Relaxed structures: F-43m ErAuSn(110) on F-43m YNiSb(110)

1 cell of ErAuSn(110) on 1 of YNiSb(110), with [1-10] along [1-10]; the film is strained by −4.6% and −4.6% in the plane and +4.0% along its normal. The learned potential PET-MAD placed the film on the substrate, for up to three pairs of terminations. DFT then relaxed up to 6 Å on each side of the interface, with the rest of the substrate held and the rest of the film rigid, and the same atoms of each slab alone.

The interface (10 Au, 10 Er, 10 Ni, 10 Sb, 10 Sn and 10 Y atoms), relaxed in r2SCAN+rVV10:
60
Lattice="4.4633 0 0 0 6.312 0 0 0 60.48" pbc="T T F"
Sb 2.232 0.065 7.872
Y 2.229 3.201 7.933
Ni 4.46 1.512 8.124
Sb 4.461 3.168 10.159
Ni 2.231 4.711 10.176
Y 0.001 6.306 10.182
Sb 2.232 0 12.408
Ni 0 1.578 12.408
Y 2.232 3.156 12.408
Y 0 0 14.64
Sb 0 3.156 14.64
Ni 2.232 4.734 14.64
Sb 2.232 0 16.872
Ni 0 1.578 16.872
Y 2.232 3.156 16.872
Y 0 0 19.103
Sb 0 3.156 19.103
Ni 2.232 4.734 19.103
Sb 2.232 0 21.335
Ni 0 1.578 21.335
Y 2.232 3.156 21.335
Y 0 0.001 23.566
Sb 0.001 3.158 23.562
Ni 2.232 4.735 23.564
Ni 0.001 1.581 25.797
Y 2.232 3.153 25.787
Sb 2.233 6.31 25.799
Sb 0.001 3.196 27.997
Y 0.001 6.297 28.016
Ni 2.233 4.711 28.064
Er 2.234 3.239 30.327
Sn 2.234 6.266 30.31
Au 0.002 1.58 30.426
Er 0.003 0.068 32.78
Sn 0.003 3.155 32.788
Au 2.234 4.74 32.762
Au 0.003 1.582 35.194
Er 2.235 3.236 35.194
Sn 2.235 6.305 35.193
Er 0.003 0.08 37.628
Sn 0.003 3.149 37.626
Au 2.234 4.738 37.628
Au 0.003 1.582 40.062
Er 2.235 3.236 40.062
Sn 2.235 6.305 40.06
Er 0.003 0.08 42.495
Sn 0.003 3.149 42.494
Au 2.234 4.738 42.495
Au 0.003 1.582 44.929
Er 2.235 3.236 44.929
Sn 2.235 6.305 44.928
Er 0.003 0.08 47.363
Sn 0.003 3.149 47.362
Au 2.234 4.738 47.363
Sn 2.234 0.021 49.816
Au 0.003 1.606 49.835
Er 2.235 3.267 49.853
Er 0.002 0.061 52.278
Au 2.233 4.594 52.321
Sn 0.001 3.069 52.532

The strained slab of F-43m ErAuSn(110) alone (10 Au, 10 Er and 10 Sn atoms), relaxed in r2SCAN+rVV10:
30
Lattice="4.4633 0 0 0 6.312 0 0 0 35.84" pbc="T T F"
Sn 2.239 6.124 6.639
Au 0.007 1.382 7.01
Er 2.239 3.11 7.052
Er 0.007 0.082 9.397
Sn 0.007 3.15 9.401
Au 2.238 4.731 9.386
Au 0.006 1.576 11.834
Er 2.238 3.229 11.834
Sn 2.238 6.299 11.833
Er 0.007 0.073 14.268
Sn 0.007 3.143 14.266
Au 2.238 4.732 14.268
Au 0.006 1.576 16.702
Er 2.238 3.229 16.701
Sn 2.238 6.299 16.7
Er 0.007 0.073 19.135
Sn 0.007 3.143 19.134
Au 2.238 4.732 19.135
Au 0.006 1.576 21.569
Er 2.238 3.229 21.569
Sn 2.238 6.299 21.568
Er 0.007 0.073 24.003
Sn 0.007 3.143 24.002
Au 2.238 4.732 24.003
Sn 2.238 0.015 26.456
Au 0.007 1.599 26.475
Er 2.239 3.26 26.493
Er 0.005 0.054 28.918
Au 2.237 4.588 28.961
Sn 0.005 3.063 29.172
